Relaxed surfaces of Mo4Nb2Ti10N15 (I4/mmm)

Miller indices refer to the conventional cell with roughly a = 8.5 Å, c = 8.5 Å. A slab's termination, or an adsorbate's site, needn't be the most stable one. Unless it was free, the lattice is the bulk crystal's, which may come from another functional.

A (001) slab (8 Mo, 30 N, 4 Nb and 20 Ti atoms), relaxed in RPBE with the first 31 atoms held:
62
Lattice="8.5944 0 0 0 8.5944 0 0 0 21.3002" pbc="T T F"
N 4.297 2.133 6.107
N 2.133 4.297 6.107
N 6.461 4.297 6.107
N 4.297 6.461 6.107
N 2.184 0 6.183
N 6.411 0 6.183
N 0 2.184 6.183
N 0 6.411 6.183
Nb 0 0 6.326
Nb 4.297 4.297 6.339
Ti 4.297 0 6.363
Ti 2.2 2.2 6.369
Ti 6.395 2.2 6.369
Ti 0 4.297 6.363
Ti 2.2 6.395 6.369
Ti 6.395 6.395 6.369
N 0 0 8.37
Ti 2.156 0 8.37
N 4.297 0 8.37
Ti 6.438 0 8.37
N 2.126 2.126 8.37
N 6.468 2.126 8.37
Ti 0 2.156 8.37
Mo 4.297 2.249 8.37
N 0 4.297 8.37
Mo 2.249 4.297 8.37
Mo 6.345 4.297 8.37
Mo 4.297 6.345 8.37
Ti 0 6.438 8.37
N 2.126 6.468 8.37
N 6.468 6.468 8.37
N 2.191 0 10.478
N 6.404 0 10.478
N 0 2.191 10.478
Nb 4.297 4.297 10.519
N 0 6.404 10.478
Nb 0 0 10.553
Ti 4.297 0 10.579
Ti 2.118 2.118 10.602
N 4.297 2.114 10.594
Ti 6.477 2.118 10.602
Ti 0 4.297 10.579
N 2.114 4.297 10.594
N 6.48 4.297 10.594
Ti 2.118 6.477 10.602
N 4.297 6.48 10.594
Ti 6.477 6.477 10.602
Mo 2.109 0 12.522
Mo 6.485 0 12.522
Mo 0 2.109 12.522
Mo 0 6.485 12.522
Ti 4.297 2.111 12.613
Ti 2.111 4.297 12.613
Ti 6.483 4.297 12.613
Ti 4.297 6.483 12.613
N 4.297 4.297 12.747
N 4.297 0 12.795
N 2.167 2.167 12.779
N 6.427 2.167 12.779
N 0 4.297 12.795
N 2.167 6.427 12.779
N 6.427 6.427 12.779

A (001) slab (8 Mo, 30 N, 4 Nb and 20 Ti atoms), relaxed in RPBE with the first 31 atoms held:
62
Lattice="8.5944 0 0 0 8.5944 0 0 0 21.3002" pbc="T T F"
N 4.297 0 6.071
N 2.168 2.168 6.052
N 6.427 2.168 6.052
N 0 4.297 6.071
N 4.297 4.297 6.124
N 2.168 6.427 6.052
N 6.427 6.427 6.052
Ti 4.297 2.112 6.234
Ti 2.112 4.297 6.234
Ti 6.483 4.297 6.234
Ti 4.297 6.483 6.234
Mo 2.094 0 6.293
Mo 6.5 0 6.293
Mo 0 2.094 6.293
Mo 0 6.5 6.293
Nb 0 0 8.2
N 2.18 0 8.316
Ti 4.297 0 8.285
N 6.415 0 8.316
Ti 2.149 2.149 8.285
N 4.297 2.118 8.254
Ti 6.446 2.149 8.285
N 0 2.18 8.316
Ti 0 4.297 8.285
N 2.118 4.297 8.254
N 6.477 4.297 8.254
N 0 6.415 8.316
Ti 2.149 6.446 8.285
Ti 6.446 6.446 8.285
N 4.297 6.477 8.254
Nb 4.297 4.297 8.37
N 0 0 10.346
N 2.135 2.135 10.442
N 6.459 2.135 10.442
N 2.135 6.459 10.442
N 6.459 6.459 10.442
Ti 2.065 0 10.488
N 4.297 0 10.482
Ti 6.53 0 10.488
Ti 0 2.065 10.488
Mo 4.297 2.261 10.494
N 0 4.297 10.482
Mo 2.261 4.297 10.494
Mo 6.333 4.297 10.494
Mo 4.297 6.333 10.494
Ti 0 6.53 10.488
Nb 0 0 12.472
Ti 4.297 0 12.457
Ti 2.211 2.211 12.455
Ti 6.383 2.211 12.455
Ti 0 4.297 12.457
Nb 4.297 4.297 12.509
Ti 2.211 6.383 12.455
Ti 6.383 6.383 12.455
N 2.193 0 12.632
N 6.402 0 12.632
N 0 2.193 12.632
N 0 6.402 12.632
N 4.297 2.129 12.735
N 2.129 4.297 12.735
N 6.465 4.297 12.735
N 4.297 6.465 12.735

A (001) slab with H added as an adsorbate (1 H, 8 Mo, 30 N, 4 Nb and 20 Ti atoms), relaxed in RPBE with the first 31 atoms held:
63
Lattice="8.5944 0 0 0 8.5944 0 0 0 21.3002" pbc="T T F"
N 4.297 2.133 6.107
N 2.133 4.297 6.107
N 6.461 4.297 6.107
N 4.297 6.461 6.107
N 2.184 0 6.183
N 6.411 0 6.183
N 0 2.184 6.183
N 0 6.411 6.183
Nb 0 0 6.326
Nb 4.297 4.297 6.339
Ti 4.297 0 6.363
Ti 2.2 2.2 6.369
Ti 6.395 2.2 6.369
Ti 0 4.297 6.363
Ti 2.2 6.395 6.369
Ti 6.395 6.395 6.369
N 0 0 8.37
Ti 2.156 0 8.37
N 4.297 0 8.37
Ti 6.438 0 8.37
N 2.126 2.126 8.37
N 6.468 2.126 8.37
Ti 0 2.156 8.37
Mo 4.297 2.249 8.37
N 0 4.297 8.37
Mo 2.249 4.297 8.37
Mo 6.345 4.297 8.37
Mo 4.297 6.345 8.37
Ti 0 6.438 8.37
N 2.126 6.468 8.37
N 6.468 6.468 8.37
Nb 0 0 10.542
N 2.194 0 10.483
N 6.401 0 10.483
N 0 2.194 10.483
Nb 4.297 4.297 10.538
N 0 6.401 10.483
Ti 4.297 0 10.571
Ti 2.122 2.122 10.595
N 4.297 2.112 10.591
Ti 6.473 2.122 10.595
Ti 0 4.297 10.571
N 2.112 4.297 10.591
N 6.483 4.297 10.591
Ti 2.122 6.473 10.595
N 4.297 6.483 10.591
Ti 6.472 6.472 10.595
Mo 2.099 0 12.534
Mo 6.495 0 12.534
Mo 0 2.099 12.534
Mo 0 6.495 12.534
Ti 4.297 2.121 12.609
Ti 2.121 4.297 12.609
Ti 6.473 4.297 12.609
Ti 4.297 6.473 12.609
N 4.297 0 12.791
N 2.172 2.172 12.771
N 6.422 2.172 12.771
N 0 4.297 12.791
N 4.297 4.297 12.763
N 2.172 6.422 12.771
N 6.422 6.422 12.772
H 8.593 8.593 12.839

A (001) slab with H added as an adsorbate (1 H, 8 Mo, 30 N, 4 Nb and 20 Ti atoms), relaxed in RPBE with the first 31 atoms held:
63
Lattice="8.5944 0 0 0 8.5944 0 0 0 21.3002" pbc="T T F"
N 4.297 2.133 6.107
N 2.133 4.297 6.107
N 6.461 4.297 6.107
N 4.297 6.461 6.107
N 2.184 0 6.183
N 6.411 0 6.183
N 0 2.184 6.183
N 0 6.411 6.183
Nb 0 0 6.326
Nb 4.297 4.297 6.339
Ti 4.297 0 6.363
Ti 2.2 2.2 6.369
Ti 6.395 2.2 6.369
Ti 0 4.297 6.363
Ti 2.2 6.395 6.369
Ti 6.395 6.395 6.369
N 0 0 8.37
Ti 2.156 0 8.37
N 4.297 0 8.37
Ti 6.438 0 8.37
N 2.126 2.126 8.37
N 6.468 2.126 8.37
Ti 0 2.156 8.37
Mo 4.297 2.249 8.37
N 0 4.297 8.37
Mo 2.249 4.297 8.37
Mo 6.345 4.297 8.37
Mo 4.297 6.345 8.37
Ti 0 6.438 8.37
N 2.126 6.468 8.37
N 6.468 6.468 8.37
N 2.196 0 10.433
N 6.407 0.001 10.489
N 0.002 2.19 10.485
Nb 4.309 4.298 10.519
N 0.002 6.405 10.485
Nb 0.04 0 10.581
Ti 4.249 0 10.578
Ti 2.119 2.071 10.606
N 4.291 2.115 10.591
Ti 6.472 2.125 10.605
N 2.118 4.297 10.595
N 6.479 4.298 10.591
Ti 8.58 4.297 10.577
Ti 2.119 6.523 10.606
N 4.292 6.479 10.591
Ti 6.472 6.471 10.605
Mo 8.584 2.114 12.523
Mo 8.585 6.478 12.523
Mo 6.52 8.593 12.523
Ti 4.28 2.111 12.612
Ti 2.103 4.297 12.601
Ti 6.469 4.299 12.615
Ti 4.277 6.482 12.612
Mo 2.073 0 12.671
N 4.291 -0.001 12.711
N 4.294 4.297 12.748
N 2.16 2.183 12.763
N 6.423 2.159 12.783
N 8.587 4.297 12.783
N 2.159 6.412 12.764
N 6.423 6.436 12.784
H 1.96 0.001 14.419

A (001) slab with N added as an adsorbate (8 Mo, 31 N, 4 Nb and 20 Ti atoms), relaxed in RPBE with the first 31 atoms held:
63
Lattice="8.5944 0 0 0 8.5944 0 0 0 21.3002" pbc="T T F"
N 4.297 2.133 6.107
N 2.133 4.297 6.107
N 6.461 4.297 6.107
N 4.297 6.461 6.107
N 2.184 0 6.183
N 6.411 0 6.183
N 0 2.184 6.183
N 0 6.411 6.183
Nb 0 0 6.326
Nb 4.297 4.297 6.339
Ti 4.297 0 6.363
Ti 2.2 2.2 6.369
Ti 6.395 2.2 6.369
Ti 0 4.297 6.363
Ti 2.2 6.395 6.369
Ti 6.395 6.395 6.369
N 0 0 8.37
Ti 2.156 0 8.37
N 4.297 0 8.37
Ti 6.438 0 8.37
N 2.126 2.126 8.37
N 6.468 2.126 8.37
Ti 0 2.156 8.37
Mo 4.297 2.249 8.37
N 0 4.297 8.37
Mo 2.249 4.297 8.37
Mo 6.345 4.297 8.37
Mo 4.297 6.345 8.37
Ti 0 6.438 8.37
N 2.126 6.468 8.37
N 6.468 6.468 8.37
Nb 0 0 10.513
N 2.198 -0.001 10.487
N 6.396 -0.001 10.487
N 0 2.198 10.487
N 0 6.396 10.487
Ti 2.11 2.109 10.603
N 4.297 2.116 10.583
Ti 6.485 2.109 10.603
Ti 0 4.297 10.569
N 2.116 4.297 10.583
Nb 4.297 4.297 10.568
N 6.478 4.297 10.583
Ti 2.11 6.484 10.604
N 4.297 6.477 10.583
Ti 6.484 6.484 10.604
Ti 4.297 8.593 10.569
Mo 0 2.002 12.559
Ti 4.297 2.147 12.595
Ti 2.15 4.296 12.595
Ti 6.444 4.296 12.595
Ti 4.297 6.442 12.595
Mo 0 6.591 12.559
Mo 2.003 8.593 12.559
Mo 6.592 8.593 12.559
N 0 4.297 12.685
N 4.297 8.592 12.685
N 2.161 2.16 12.793
N 6.433 2.16 12.793
N 4.297 4.293 12.808
N 2.161 6.432 12.794
N 6.433 6.432 12.794
N 0 0 13.401
